Relaxed structures: P21212 Pd7Se4(100) on R-3m GeSb2Te4(0001)

3 cells of Pd7Se4(100) on 10 of GeSb2Te4(0001), with [01-1] along [41-50]; the film is strained by +0.3% and −4.6% in the plane and +3.8% along its normal. The learned potential PET-MAD placed the film on the substrate, for up to three pairs of terminations. DFT then relaxed up to 6 Å on each side of the interface, with the rest of the substrate held and the rest of the film rigid, and the same atoms of each slab alone.

The strained slab of P21212 Pd7Se4(100) alone (84 Pd and 48 Se atoms), relaxed in r2SCAN+rVV10:
132
Lattice="-2.1299 11.0674 0 -12.7795 -7.3783 0 0 0 28" pbc="T T F"
Pd -9.812 6.427 6.885
Se -7.158 -2.268 6.998
Pd -9.624 -2.775 7.147
Pd -1.402 6.154 7.238
Se -11.594 -1.367 7.523
Se -7.568 1.485 7.467
Se -3.455 7.443 7.682
Se -3.599 -0.515 7.901
Pd -9.519 -0.009 7.857
Pd -14.264 1.311 8.343
Pd -5.184 -2.359 8.438
Pd -5.369 1.114 8.376
Pd -9.425 2.789 8.385
Pd -1.264 -0.367 8.516
Se -11.886 2.182 8.547
Pd -1.482 2.33 8.543
Pd -11.348 4.811 8.689
Pd -11.866 -3.446 9
Pd -6.756 3.49 9.02
Pd -4.01 5.336 9.033
Se -6.549 6.014 8.998
Se -1.612 4.667 9.146
Se -9.418 -3.919 9.252
Pd -7.959 -1.725 9.311
Pd -8.992 6.664 9.338
Pd -12.743 -0.697 9.601
Pd -4.949 8.012 9.562
Pd -13.467 3.519 9.832
Pd -3.228 0.868 10.013
Pd -7.774 1.081 9.956
Se -12.661 -5.652 10.203
Pd -10.598 0.797 10.201
Se -4.675 2.869 10.195
Se -9.533 4.308 10.268
Pd -5.726 -0.601 10.501
Pd -2.805 9.276 10.576
Pd -10.62 -4.66 11.275
Se -9.23 -0.986 11.28
Pd -2.751 3.994 11.271
Pd -7.518 5.22 11.261
Se -4.26 -2.284 11.376
Se -14.143 0.164 11.383
Pd -6.445 -3.272 11.736
Pd -11.399 -2.039 11.666
Pd -3.56 6.587 11.664
Pd -11.4 4.142 11.928
Pd -1.493 1.708 12.014
Pd -6.415 2.832 11.969
Se -11.159 1.697 12.517
Se -8.537 -4.212 12.559
Se -13.472 -2.965 12.561
Pd -3.736 -0.153 12.634
Pd -8.7 1.087 12.629
Pd -13.63 2.351 12.61
Se -5.585 5.699 12.608
Se -6.221 0.45 12.652
Se -3.396 10.322 12.678
Pd -7.749 -1.506 13.273
Pd -12.719 -0.277 13.273
Pd -4.909 8.331 13.273
Pd -12.148 -4.699 13.508
Pd -4.339 3.909 13.508
Pd -9.308 5.139 13.508
Se -3.025 1.992 13.9
Se -7.994 3.222 13.9
Se -12.964 4.452 13.9
Pd -10.023 -2.961 13.978
Pd -2.214 5.647 13.978
Pd -7.184 6.877 13.978
Pd -5.098 1.094 14.844
Pd -10.068 2.324 14.844
Pd -2.258 10.932 14.844
Se -6.34 -2.418 15.008
Se -11.31 -1.188 15.008
Se -3.501 7.42 15.008
Pd -4.186 -1.424 15.331
Pd -9.156 -0.194 15.331
Pd -14.126 1.035 15.331
Pd -1.314 2.184 15.622
Pd -6.284 3.414 15.622
Pd -11.254 4.644 15.622
Se -2.141 -0.477 16.136
Se -7.11 0.753 16.136
Se -12.08 1.982 16.136
Se -9.366 -3.989 16.22
Pd -11.859 -3.433 16.194
Se -1.556 4.619 16.22
Pd -4.05 5.175 16.194
Se -6.526 5.848 16.22
Pd -9.019 6.404 16.194
Pd -7.867 -2.029 16.883
Pd -12.837 -0.799 16.883
Pd -5.028 7.809 16.883
Pd -3.469 1.235 17.118
Pd -8.439 2.465 17.118
Pd -13.409 3.695 17.118
Pd -5.65 -0.508 17.542
Pd -10.62 0.721 17.542
Pd -2.811 9.329 17.542
Se -12.568 -5.441 17.587
Se -4.758 3.167 17.587
Se -9.728 4.396 17.587
Pd -10.353 -4.618 18.464
Se -4.455 -2.376 18.512
Se -9.425 -1.146 18.512
Pd -2.543 3.99 18.464
Pd -7.513 5.22 18.464
Se -1.615 7.462 18.512
Pd -6.536 -3.486 18.904
Pd -11.506 -2.256 18.904
Pd -3.696 6.352 18.904
Pd -1.621 1.605 19.248
Pd -6.591 2.835 19.248
Pd -11.561 4.065 19.248
Pd -3.884 -0.131 19.683
Pd -8.854 1.099 19.683
Pd -13.824 2.329 19.683
Se -6.323 0.368 19.8
Se -11.293 1.597 19.8
Se -3.483 10.205 19.8
Se -8.6 -3.986 20.114
Se -13.57 -2.757 20.114
Se -5.76 5.851 20.114
Pd -7.78 -1.565 20.201
Pd -12.75 -0.335 20.201
Pd -4.94 8.273 20.201
Pd -12.191 -4.755 20.411
Pd -4.382 3.853 20.411
Pd -9.352 5.082 20.411
Se -3.25 1.841 21.006
Se -8.22 3.071 21.006
Se -13.19 4.301 21.006

The interface (20 Ge, 84 Pd, 40 Sb, 48 Se and 80 Te atoms), relaxed in r2SCAN+rVV10:
272
Lattice="-2.1299 11.0674 0 -12.7795 -7.3783 0 0 0 53.76" pbc="T T F"
Te -12.777 -4.918 6.946
Te -8.518 -4.918 6.946
Te -10.648 -1.229 6.946
Te -6.388 -1.229 6.946
Te -2.128 -1.229 6.946
Te -12.777 2.46 6.946
Te -8.518 2.46 6.946
Te -4.258 2.46 6.946
Te -6.388 6.149 6.946
Te -2.128 6.149 6.946
Sb -10.644 -6.146 8.645
Sb -12.774 -2.457 8.645
Sb -8.514 -2.457 8.645
Sb -4.254 -2.457 8.645
Sb -10.644 1.232 8.645
Sb -6.384 1.232 8.645
Sb -2.124 1.232 8.645
Sb -8.514 4.921 8.645
Sb -4.254 4.921 8.645
Sb -2.124 8.61 8.645
Te -12.778 -7.376 10.655
Te -10.648 -3.687 10.655
Te -6.388 -3.687 10.655
Te -12.778 0.002 10.655
Te -8.518 0.002 10.655
Te -4.258 0.002 10.655
Te -10.648 3.692 10.655
Te -6.388 3.692 10.655
Te -2.129 3.692 10.655
Te -4.258 7.381 10.655
Ge -12.779 -4.919 12.312
Ge -8.52 -4.919 12.312
Ge -10.65 -1.23 12.312
Ge -6.39 -1.23 12.312
Ge -2.13 -1.23 12.312
Ge -12.779 2.459 12.312
Ge -8.52 2.459 12.312
Ge -4.26 2.459 12.312
Ge -6.39 6.148 12.312
Ge -2.13 6.148 12.312
Te -10.65 -6.149 14.001
Te -12.78 -2.459 14.001
Te -8.52 -2.459 14.001
Te -4.26 -2.459 14.001
Te -10.65 1.23 14.001
Te -6.39 1.23 14.001
Te -2.13 1.23 14.001
Te -8.52 4.919 14.001
Te -4.26 4.919 14.001
Te -2.13 8.608 14.001
Sb -10.65 -3.689 16.009
Sb -6.39 -3.689 16.009
Sb -12.78 0 16.009
Sb -8.52 0 16.009
Sb -4.26 0 16.009
Sb 0 0 16.009
Sb -10.65 3.689 16.009
Sb -6.39 3.689 16.009
Sb -2.13 3.689 16.009
Sb -4.26 7.378 16.009
Te -12.779 -4.919 17.709
Te -8.52 -4.919 17.709
Te -10.65 -1.23 17.709
Te -6.39 -1.23 17.709
Te -2.13 -1.23 17.709
Te -12.779 2.459 17.709
Te -8.52 2.459 17.709
Te -4.26 2.459 17.709
Te -6.39 6.148 17.709
Te -2.13 6.148 17.709
Te -10.65 -6.149 20.665
Te -12.78 -2.459 20.665
Te -8.52 -2.459 20.665
Te -4.26 -2.459 20.665
Te -10.65 1.23 20.665
Te -6.39 1.23 20.665
Te -2.13 1.23 20.665
Te -8.52 4.919 20.665
Te -4.26 4.919 20.665
Te -2.13 8.608 20.665
Sb -10.65 -3.689 22.365
Sb -6.39 -3.689 22.365
Sb -12.78 0 22.365
Sb -8.52 0 22.365
Sb -4.26 0 22.365
Sb 0 0 22.365
Sb -10.65 3.689 22.365
Sb -6.39 3.689 22.365
Sb -2.13 3.689 22.365
Sb -4.26 7.378 22.365
Te -12.779 -4.919 24.373
Te -8.52 -4.919 24.373
Te -10.65 -1.23 24.373
Te -6.39 -1.23 24.373
Te -2.13 -1.23 24.373
Te -12.779 2.459 24.373
Te -8.52 2.459 24.373
Te -4.26 2.459 24.373
Te -6.39 6.148 24.373
Te -2.13 6.148 24.373
Ge -10.65 -6.149 26.062
Ge -12.78 -2.459 26.062
Ge -8.52 -2.459 26.062
Ge -4.26 -2.459 26.062
Ge -10.65 1.23 26.062
Ge -6.39 1.23 26.062
Ge -2.13 1.23 26.062
Ge -8.52 4.919 26.062
Ge -4.26 4.919 26.062
Ge -2.13 8.608 26.062
Te -8.461 -0.02 27.645
Te -6.416 -3.694 27.676
Te -10.639 -3.615 27.662
Te -12.809 -0.05 27.727
Te -4.199 0.005 27.689
Te -14.883 3.696 27.709
Te -6.482 3.692 27.746
Te -10.645 3.596 27.758
Te -2.208 3.76 27.808
Te -4.311 7.351 27.763
Sb -12.725 -4.914 29.539
Sb -8.513 -4.848 29.574
Sb -8.58 2.458 29.572
Sb -4.294 2.485 29.662
Sb -10.551 -1.209 29.803
Sb -6.301 -1.239 29.777
Sb -2.026 6.132 29.777
Sb -6.359 6.225 29.769
Sb -4.19 9.869 29.829
Sb -12.768 2.28 30.598
Te -8.736 4.823 31.248
Te -2.148 1.343 31.279
Te -10.758 -6.047 31.405
Te -12.65 -2.479 31.364
Te -8.39 -2.476 31.397
Te -4.357 4.852 31.425
Te -4.19 -2.392 31.538
Te -6.115 0.896 31.809
Te -10.456 0.989 31.954
Te -2.546 8.713 32.122
Pd -13.489 2.97 33.111
Pd -3.792 0.666 33.245
Pd -8.281 1.967 33.171
Se -10.089 -4.09 33.73
Se -2.028 4.381 33.652
Se -7.037 5.714 33.721
Pd -4.219 3.375 33.825
Pd -12.18 -5.386 33.867
Pd -9.198 4.565 33.861
Pd -7.193 -0.395 34.011
Pd -12.107 0.811 34.041
Pd -4.3 9.408 34.058
Se -1.559 0.946 34.523
Se -11.399 3.588 34.486
Se -6.37 2.496 34.674
Se -6.864 -2.713 34.861
Pd -9.38 -2.087 34.943
Se -11.818 -1.512 34.876
Pd -1.561 6.448 34.886
Se -4.039 7.035 34.903
Pd -6.537 7.753 34.921
Pd -8.466 -4.763 35.381
Pd -13.386 -3.621 35.449
Pd -9.986 1.926 35.457
Pd -5.573 5.042 35.478
Pd -5.144 0.681 35.617
Pd -2.213 10.463 35.567
Se -3.704 -1.176 36.031
Se -8.634 0.06 36.017
Se -13.588 1.225 36.007
Pd -2.93 2.333 35.988
Pd -12.847 4.813 36.026
Pd -7.924 3.653 36.09
Pd -5.774 -2.111 37.048
Pd -10.712 -0.882 37.042
Pd -2.907 7.707 37.025
Se -9.157 5.43 37.126
Se -11.942 -4.488 37.166
Se -4.105 4.117 37.16
Pd -9.795 -3.457 37.471
Pd -1.96 5.15 37.463
Pd -6.97 6.397 37.463
Pd -11.883 1.414 37.734
Pd -1.975 -1.046 37.756
Pd -6.954 0.2 37.772
Pd -12.534 -6.654 38.322
Se -12.695 -1.332 38.346
Se -2.247 1.396 38.3
Pd -4.725 1.966 38.333
Se -7.221 2.647 38.341
Pd -9.701 3.203 38.328
Se -12.186 3.848 38.303
Se -4.897 7.267 38.348
Se -7.744 -2.569 38.357
Pd -0.682 3.362 39.021
Pd -5.652 4.592 39.021
Pd -10.622 5.821 39.021
Pd -4.088 -2.057 39.256
Pd -9.058 -0.827 39.256
Pd -14.028 0.403 39.256
Se -5.415 -0.144 39.646
Se -10.385 1.085 39.646
Se -2.575 9.693 39.646
Pd -11.183 -2.568 39.728
Pd -3.373 6.04 39.728
Pd -8.343 7.27 39.728
Pd -3.346 0.759 40.59
Pd -8.316 1.989 40.59
Pd -13.286 3.219 40.59
Se -9.904 -4.342 40.761
Se -2.094 4.266 40.761
Se -7.064 5.496 40.761
Pd -12.065 -5.332 41.08
Pd -4.255 3.276 41.08
Pd -9.225 4.506 41.08
Pd -7.123 -0.327 41.374
Pd -12.093 0.902 41.374
Pd -4.284 9.51 41.374
Pd -9.341 -2.088 41.932
Se -1.339 1.105 41.901
Se -6.309 2.335 41.901
Se -11.278 3.565 41.901
Pd -1.532 6.52 41.932
Pd -6.502 7.749 41.932
Se -6.849 -2.748 41.992
Se -11.819 -1.518 41.992
Se -4.01 7.09 41.992
Pd -8.359 -4.743 42.599
Pd -13.329 -3.514 42.599
Pd -5.519 5.095 42.599
Pd -4.973 0.63 42.889
Pd -9.943 1.859 42.889
Pd -2.133 10.467 42.889
Se -3.675 -1.3 43.331
Se -8.644 -0.07 43.331
Se -13.614 1.159 43.331
Pd -2.805 2.378 43.308
Pd -7.775 3.608 43.308
Pd -12.745 4.838 43.308
Pd -5.861 -2.106 44.249
Pd -10.831 -0.876 44.249
Pd -3.022 7.732 44.249
Se -11.872 -4.404 44.3
Se -4.063 4.204 44.3
Se -9.033 5.434 44.3
Pd -9.721 -3.365 44.469
Pd -1.911 5.243 44.469
Pd -6.881 6.472 44.469
Pd -1.905 -0.964 45.043
Pd -6.875 0.266 45.043
Pd -11.845 1.495 45.043
Pd -12.427 -6.602 45.483
Pd -4.617 2.006 45.483
Pd -9.587 3.236 45.483
Se -2.162 1.53 45.575
Se -7.132 2.76 45.575
Se -12.102 3.99 45.575
Se -7.779 -2.661 45.819
Se -12.749 -1.431 45.819
Se -4.94 7.177 45.819
Pd -0.697 3.467 46.067
Pd -5.666 4.697 46.067
Pd -10.636 5.927 46.067
Pd -4.097 -1.889 46.33
Pd -9.066 -0.66 46.33
Pd -14.036 0.57 46.33
Pd -10.885 -2.64 46.722
Pd -3.075 5.968 46.722
Pd -8.045 7.197 46.722
Se -5.305 0.089 46.861
Se -10.275 1.319 46.861
Se -2.466 9.927 46.861

The strained slab of P21212 Pd7Se4(100) alone (84 Pd and 48 Se atoms), relaxed in r2SCAN+rVV10:
132
Lattice="-2.1299 11.0674 0 -12.7795 -7.3783 0 0 0 26.88" pbc="T T F"
Se -9.934 -4.069 6.762
Se -2.14 4.486 6.781
Se -7.133 5.735 6.778
Pd -3.684 0.734 6.916
Pd -8.721 1.977 6.91
Pd -13.731 3.221 6.914
Pd -12.011 -5.194 7.17
Pd -4.22 3.357 7.192
Pd -9.217 4.613 7.181
Se -1.343 0.958 7.432
Se -6.395 2.24 7.534
Se -11.372 3.444 7.455
Pd -7.232 -0.276 7.595
Pd -12.217 0.955 7.577
Pd -4.353 9.528 7.58
Se -6.931 -2.667 8.099
Pd -9.496 -2.065 8.126
Se -11.907 -1.438 8.101
Pd -1.692 6.507 8.127
Se -4.096 7.133 8.1
Pd -6.655 7.746 8.121
Pd -8.479 -4.708 8.582
Pd -13.442 -3.5 8.593
Pd -5.643 5.102 8.578
Pd -5.195 0.782 9.085
Pd -10.198 2.043 9.095
Pd -2.376 10.64 9.131
Pd -2.785 2.291 9.217
Pd -7.797 3.564 9.22
Pd -12.745 4.78 9.202
Se -3.819 -1.142 9.364
Se -8.819 0.119 9.386
Se -13.784 1.33 9.385
Se -11.987 -4.516 10.294
Pd -5.852 -2.16 10.31
Pd -10.836 -0.936 10.317
Se -4.185 4.076 10.283
Se -9.169 5.333 10.293
Pd -3.028 7.663 10.313
Pd -9.851 -3.491 10.688
Pd -2.051 5.103 10.684
Pd -7.023 6.341 10.683
Pd -7.027 0.19 11.045
Pd -12 1.416 11.049
Pd -2.062 -1.052 11.055
Se -2.237 1.42 11.543
Se -7.213 2.656 11.539
Se -12.179 3.884 11.535
Pd -12.525 -6.604 11.619
Se -7.814 -2.623 11.613
Se -12.797 -1.404 11.617
Pd -4.718 1.995 11.6
Pd -9.694 3.227 11.611
Se -4.988 7.201 11.616
Pd -0.704 3.348 12.26
Pd -5.674 4.578 12.26
Pd -10.644 5.808 12.26
Pd -4.109 -2.071 12.496
Pd -9.079 -0.841 12.496
Pd -14.049 0.389 12.496
Se -5.436 -0.158 12.886
Se -10.406 1.071 12.886
Se -2.597 9.679 12.886
Pd -11.204 -2.582 12.968
Pd -3.394 6.026 12.968
Pd -8.364 7.256 12.968
Pd -3.368 0.745 13.83
Pd -8.338 1.975 13.83
Pd -13.307 3.205 13.83
Se -9.925 -4.356 14
Se -2.116 4.252 14
Se -7.085 5.482 14
Pd -12.086 -5.346 14.32
Pd -4.276 3.262 14.32
Pd -9.246 4.492 14.32
Pd -7.145 -0.341 14.614
Pd -12.115 0.888 14.614
Pd -4.305 9.496 14.614
Se -1.36 1.091 15.14
Se -6.33 2.321 15.14
Se -11.3 3.551 15.14
Se -6.871 -2.762 15.232
Pd -9.363 -2.102 15.171
Se -11.841 -1.532 15.232
Pd -1.553 6.506 15.171
Se -4.031 7.076 15.232
Pd -6.523 7.735 15.171
Pd -8.381 -4.757 15.839
Pd -13.35 -3.528 15.839
Pd -5.541 5.08 15.839
Pd -4.995 0.616 16.128
Pd -9.965 1.845 16.128
Pd -2.155 10.453 16.128
Pd -2.827 2.365 16.547
Pd -7.797 3.594 16.547
Pd -12.766 4.824 16.547
Se -3.696 -1.314 16.571
Se -8.666 -0.084 16.571
Se -13.636 1.145 16.571
Se -11.894 -4.418 17.54
Pd -5.883 -2.12 17.489
Pd -10.853 -0.89 17.489
Se -4.084 4.19 17.54
Se -9.054 5.42 17.54
Pd -3.043 7.718 17.489
Pd -9.742 -3.379 17.709
Pd -1.933 5.229 17.709
Pd -6.902 6.458 17.709
Pd -1.927 -0.978 18.283
Pd -6.897 0.252 18.283
Pd -11.866 1.482 18.283
Pd -12.448 -6.616 18.723
Pd -4.639 1.992 18.723
Pd -9.608 3.222 18.723
Se -2.184 1.516 18.815
Se -7.153 2.746 18.815
Se -12.123 3.976 18.815
Se -7.801 -2.675 19.058
Se -12.771 -1.445 19.058
Se -4.961 7.163 19.058
Pd -0.718 3.453 19.307
Pd -5.688 4.683 19.307
Pd -10.658 5.913 19.307
Pd -4.118 -1.903 19.569
Pd -9.088 -0.674 19.569
Pd -14.058 0.556 19.569
Pd -10.906 -2.654 19.962
Pd -3.096 5.954 19.962
Pd -8.066 7.183 19.962
Se -5.327 0.075 20.1
Se -10.297 1.305 20.1
Se -2.487 9.913 20.1

The interface (20 Ge, 84 Pd, 40 Sb, 48 Se and 80 Te atoms), relaxed in r2SCAN+rVV10:
272
Lattice="-2.1299 11.0674 0 -12.7795 -7.3783 0 0 0 53.76" pbc="T T F"
Te -12.777 -4.918 6.71
Te -8.518 -4.918 6.71
Te -10.648 -1.229 6.71
Te -6.388 -1.229 6.71
Te -2.128 -1.229 6.71
Te -12.777 2.46 6.71
Te -8.518 2.46 6.71
Te -4.258 2.46 6.71
Te -6.388 6.149 6.71
Te -2.128 6.149 6.71
Sb -10.644 -6.146 8.409
Sb -12.774 -2.457 8.409
Sb -8.514 -2.457 8.409
Sb -4.254 -2.457 8.409
Sb -10.644 1.232 8.409
Sb -6.384 1.232 8.409
Sb -2.124 1.232 8.409
Sb -8.514 4.921 8.409
Sb -4.254 4.921 8.409
Sb -2.124 8.61 8.409
Te -12.778 -7.376 10.419
Te -10.648 -3.687 10.419
Te -6.388 -3.687 10.419
Te -12.778 0.002 10.419
Te -8.518 0.002 10.419
Te -4.258 0.002 10.419
Te -10.648 3.692 10.419
Te -6.388 3.692 10.419
Te -2.129 3.692 10.419
Te -4.258 7.381 10.419
Ge -12.779 -4.919 12.076
Ge -8.52 -4.919 12.076
Ge -10.65 -1.23 12.076
Ge -6.39 -1.23 12.076
Ge -2.13 -1.23 12.076
Ge -12.779 2.459 12.076
Ge -8.52 2.459 12.076
Ge -4.26 2.459 12.076
Ge -6.39 6.148 12.076
Ge -2.13 6.148 12.076
Te -10.65 -6.149 13.765
Te -12.78 -2.459 13.765
Te -8.52 -2.459 13.765
Te -4.26 -2.459 13.765
Te -10.65 1.23 13.765
Te -6.39 1.23 13.765
Te -2.13 1.23 13.765
Te -8.52 4.919 13.765
Te -4.26 4.919 13.765
Te -2.13 8.608 13.765
Sb -10.65 -3.689 15.773
Sb -6.39 -3.689 15.773
Sb -12.78 0 15.773
Sb -8.52 0 15.773
Sb -4.26 0 15.773
Sb 0 0 15.773
Sb -10.65 3.689 15.773
Sb -6.39 3.689 15.773
Sb -2.13 3.689 15.773
Sb -4.26 7.378 15.773
Te -12.779 -4.919 17.473
Te -8.52 -4.919 17.473
Te -10.65 -1.23 17.473
Te -6.39 -1.23 17.473
Te -2.13 -1.23 17.473
Te -12.779 2.459 17.473
Te -8.52 2.459 17.473
Te -4.26 2.459 17.473
Te -6.39 6.148 17.473
Te -2.13 6.148 17.473
Te -10.65 -6.149 20.428
Te -12.78 -2.459 20.428
Te -8.52 -2.459 20.428
Te -4.26 -2.459 20.428
Te -10.65 1.23 20.428
Te -6.39 1.23 20.428
Te -2.13 1.23 20.428
Te -8.52 4.919 20.428
Te -4.26 4.919 20.428
Te -2.13 8.608 20.428
Sb -10.65 -3.689 22.128
Sb -6.39 -3.689 22.128
Sb -12.78 0 22.128
Sb -8.52 0 22.128
Sb -4.26 0 22.128
Sb 0 0 22.128
Sb -10.65 3.689 22.128
Sb -6.39 3.689 22.128
Sb -2.13 3.689 22.128
Sb -4.26 7.378 22.128
Te -12.779 -4.919 24.137
Te -8.52 -4.919 24.137
Te -10.65 -1.23 24.137
Te -6.39 -1.23 24.137
Te -2.13 -1.23 24.137
Te -12.779 2.459 24.137
Te -8.52 2.459 24.137
Te -4.26 2.459 24.137
Te -6.39 6.148 24.137
Te -2.13 6.148 24.137
Ge -10.65 -6.149 25.826
Ge -12.78 -2.459 25.826
Ge -8.52 -2.459 25.826
Ge -4.26 -2.459 25.826
Ge -10.65 1.23 25.826
Ge -6.39 1.23 25.826
Ge -2.13 1.23 25.826
Ge -8.52 4.919 25.826
Ge -4.26 4.919 25.826
Ge -2.13 8.608 25.826
Te -10.656 -3.69 27.487
Te -12.767 0.031 27.508
Te -8.531 0 27.479
Te -4.225 -0.028 27.499
Te -6.436 3.712 27.496
Te -2.17 3.706 27.46
Te -8.512 7.341 27.474
Te -4.23 7.364 27.455
Te -2.141 11.053 27.48
Te -10.693 3.709 27.556
Sb -2.219 -1.196 29.446
Sb -4.281 2.496 29.443
Sb -6.372 6.207 29.435
Sb -12.779 -4.955 29.476
Sb -8.56 -4.938 29.506
Sb -6.468 -1.197 29.49
Sb -8.555 2.38 29.509
Sb -10.655 -1.256 29.556
Sb -12.809 2.355 29.648
Sb -2.03 6.126 29.641
Te -2.231 1.208 31.109
Te -8.448 4.949 31.114
Te -4.31 -2.369 31.224
Te -6.417 1.162 31.169
Te -4.186 4.934 31.212
Te -10.725 -6.056 31.28
Te -12.649 -2.58 31.306
Te -8.485 -2.304 31.295
Te -10.697 1.16 31.29
Te -2.09 8.459 31.444
Pd -11.379 -4.489 33.461
Se -10.743 4.09 33.474
Se -5.797 2.978 33.565
Se -0.798 1.837 33.679
Pd -3.607 4.072 33.675
Pd -8.629 5.277 33.723
Pd -13.763 0.336 33.809
Pd -5.881 8.853 33.84
Pd -8.686 -1.073 33.862
Se -6.434 6.355 34.145
Se -1.496 5.194 34.169
Se -9.297 -3.521 34.288
Se -3.968 0.206 34.495
Pd -1.47 -0.37 34.629
Pd -6.447 0.79 34.608
Se -8.939 1.352 34.575
Pd -11.427 2.011 34.605
Se -13.896 2.729 34.566
Pd -7.435 3.438 35.247
Pd -12.339 4.75 35.151
Pd -2.517 2.268 35.275
Pd -5.786 -3.266 35.364
Pd -10.792 -2.024 35.371
Pd -2.98 6.611 35.382
Pd -12.961 -3.67 35.647
Se -12.214 -0.142 35.709
Pd -5.188 4.964 35.731
Se -7.157 -1.382 35.79
Pd -10.086 6.179 35.789
Se -4.364 8.506 35.756
Pd -5.087 -0.389 36.703
Pd -10.129 0.789 36.715
Pd -2.277 9.441 36.719
Se -11.725 -5.423 36.828
Se -4.008 3.189 36.914
Se -8.913 4.371 36.901
Pd -1.082 0.92 37.212
Pd -6.116 2.115 37.242
Pd -11.066 3.362 37.198
Pd -8.896 -1.486 37.497
Pd -13.874 -0.25 37.486
Pd -6.066 8.373 37.486
Pd -11.149 -3.274 38.023
Se -13.614 -2.704 37.992
Pd -3.339 5.343 38.045
Se -5.811 5.924 38.022
Se -8.658 -3.932 38.05
Se -3.142 0.034 38.073
Se -8.175 1.208 38.07
Se -13.108 2.47 38.074
Pd -8.302 6.564 38.063
Pd -10.234 -5.871 38.746
Pd -2.42 2.74 38.746
Pd -7.387 3.962 38.767
Pd -6.798 -0.486 38.974
Pd -11.767 0.744 38.974
Pd -3.958 9.352 38.974
Se -5.471 -2.398 39.364
Se -10.44 -1.168 39.364
Pd -4.673 1.255 39.446
Pd -9.642 2.485 39.446
Pd -14.612 3.715 39.446
Se -2.631 7.44 39.364
Pd -7.539 -3.302 40.308
Pd -12.509 -2.072 40.308
Pd -4.699 6.536 40.308
Se -0.982 1.8 40.478
Se -5.952 3.029 40.478
Se -10.921 4.259 40.478
Pd -11.6 -4.589 40.797
Pd -3.791 4.019 40.797
Pd -8.761 5.249 40.797
Pd -8.732 -0.985 41.092
Pd -13.702 0.244 41.092
Pd -5.892 8.852 41.092
Se -9.524 -3.698 41.655
Pd -1.543 -0.413 41.678
Se -4.023 0.243 41.695
Pd -6.513 0.816 41.678
Se -8.993 1.473 41.695
Pd -11.483 2.046 41.678
Se -13.963 2.703 41.695
Se -1.715 4.909 41.655
Se -6.684 6.139 41.655
Pd -2.504 2.23 42.35
Pd -7.474 3.46 42.35
Pd -12.444 4.689 42.35
Pd -5.889 -3.19 42.623
Pd -10.859 -1.96 42.623
Pd -3.049 6.648 42.623
Pd -12.97 -3.724 43.04
Se -7.217 -1.266 43.034
Se -12.187 -0.036 43.034
Pd -5.16 4.884 43.04
Pd -10.13 6.114 43.04
Se -4.377 8.572 43.034
Pd -5.033 -0.436 43.898
Pd -10.002 0.794 43.898
Pd -2.193 9.402 43.898
Se -11.762 -5.539 44.104
Se -3.952 3.069 44.104
Se -8.922 4.299 44.104
Pd -1.161 0.818 44.225
Pd -6.131 2.047 44.225
Pd -11.101 3.277 44.225
Pd -8.953 -1.525 44.772
Pd -13.923 -0.295 44.772
Pd -6.113 8.313 44.772
Se -8.741 -4.119 45.283
Pd -11.201 -3.331 45.317
Se -0.931 4.489 45.283
Pd -3.392 5.277 45.317
Se -5.901 5.718 45.283
Pd -8.361 6.507 45.317
Se -3.062 -0.066 45.463
Se -8.032 1.163 45.463
Se -13.002 2.393 45.463
Pd -2.333 2.581 45.867
Pd -7.303 3.81 45.867
Pd -12.273 5.04 45.867
Pd -6.546 -0.634 46.151
Pd -11.515 0.595 46.151
Pd -3.706 9.203 46.151
Pd -4.755 1.351 46.383
Pd -9.725 2.58 46.383
Pd -14.694 3.81 46.383
Se -5.408 -2.708 46.844
Se -10.378 -1.479 46.844
Se -2.568 7.129 46.844
Pd -7.961 -2.72 47.08
Pd -12.931 -1.49 47.08
Pd -5.122 7.118 47.08
